Relaxed surfaces of Ca2LiSi3 (Fmmm)

Miller indices refer to the conventional cell with roughly a = 8.5 Å, b = 14.7 Å, c = 8.3 Å. A slab's termination, or an adsorbate's site, needn't be the most stable one. Unless it was free, the lattice is the bulk crystal's, which may come from another functional.

A (111) slab with N added as an adsorbate (8 Ca, 4 Li, 1 N and 12 Si atoms), relaxed in RPBE with the first 14 atoms held:
25
Lattice="6.037 0 0 2.9492 7.8607 0 0 0 24.3081" pbc="T T F"
Li 2.748 3.473 5.958
Si 4.401 7.272 6.213
Ca 4.429 0.397 6.852
Si 1.341 1.64 6.992
Ca 5.943 4.68 6.978
Si 2.971 5.66 7.227
Si 6.035 2.199 8.929
Si 7.567 6.179 9.1
Ca 3.05 3.338 9.387
Ca 4.457 7.322 9.46
Si 4.598 0.558 9.93
Li 6.1 4.413 10.075
Li 3.024 1.131 11.733
Si 4.527 4.986 11.878
Ca 6.115 2.188 12.243
Ca 7.549 6.08 12.346
Si 4.378 7.281 12.626
Si 3.176 3.325 12.992
Si 5.957 0.009 14.418
Ca 2.92 0.881 14.904
N 3.508 3.188 14.858
Si 1.762 3.919 14.887
Ca 4.504 5.34 15.027
Li 5.509 2.469 15.303
Si 7.608 6.2 15.58

A (111) slab with N added as an adsorbate (8 Ca, 4 Li, 1 N and 12 Si atoms), relaxed in RPBE with the first 14 atoms held:
25
Lattice="6.037 0 0 2.9492 7.8607 0 0 0 24.3081" pbc="T T F"
Li 2.748 3.473 5.958
Si 4.401 7.272 6.213
Ca 4.429 0.397 6.852
Si 1.341 1.64 6.992
Ca 5.943 4.68 6.978
Si 2.971 5.66 7.227
Si 6.035 2.199 8.929
Si 7.567 6.179 9.1
Ca 3.05 3.338 9.387
Ca 4.457 7.322 9.46
Si 4.598 0.558 9.93
Li 6.1 4.413 10.075
Li 3.024 1.131 11.733
Si 4.527 4.986 11.878
Ca 7.599 6.052 12.344
Ca 6.035 2.235 12.562
Si 4.521 7.225 12.716
Si 3.005 3.404 12.777
N 5.473 1.351 14.615
Si 3.093 7.637 14.633
Ca 3.284 0.96 14.882
Si 1.93 3.877 14.901
Ca 4.777 5.114 14.942
Si 7.72 6.078 15.644
Li 6.457 2.167 15.952

A (111) slab (8 Ca, 4 Li and 12 Si atoms), relaxed in RPBE with the first 14 atoms held:
24
Lattice="6.037 0 0 2.9492 7.8607 0 0 0 24.3081" pbc="T T F"
Li 2.748 3.473 5.958
Si 4.401 7.272 6.213
Ca 4.429 0.397 6.852
Si 1.341 1.64 6.992
Ca 5.943 4.68 6.978
Si 2.971 5.66 7.227
Si 6.035 2.199 8.929
Si 7.567 6.179 9.1
Ca 3.05 3.338 9.387
Ca 4.457 7.322 9.46
Si 4.598 0.558 9.93
Li 6.1 4.413 10.075
Li 3.024 1.131 11.733
Si 4.527 4.986 11.878
Ca 6.063 2.216 12.431
Ca 7.622 6.084 12.354
Si 4.502 7.228 12.706
Si 3.085 3.351 12.886
Si 3.065 7.755 14.58
Ca 3.178 0.875 14.818
Si 1.738 3.916 14.818
Ca 4.689 5.153 14.954
Si 7.659 6.147 15.586
Li 6.387 2.076 15.869
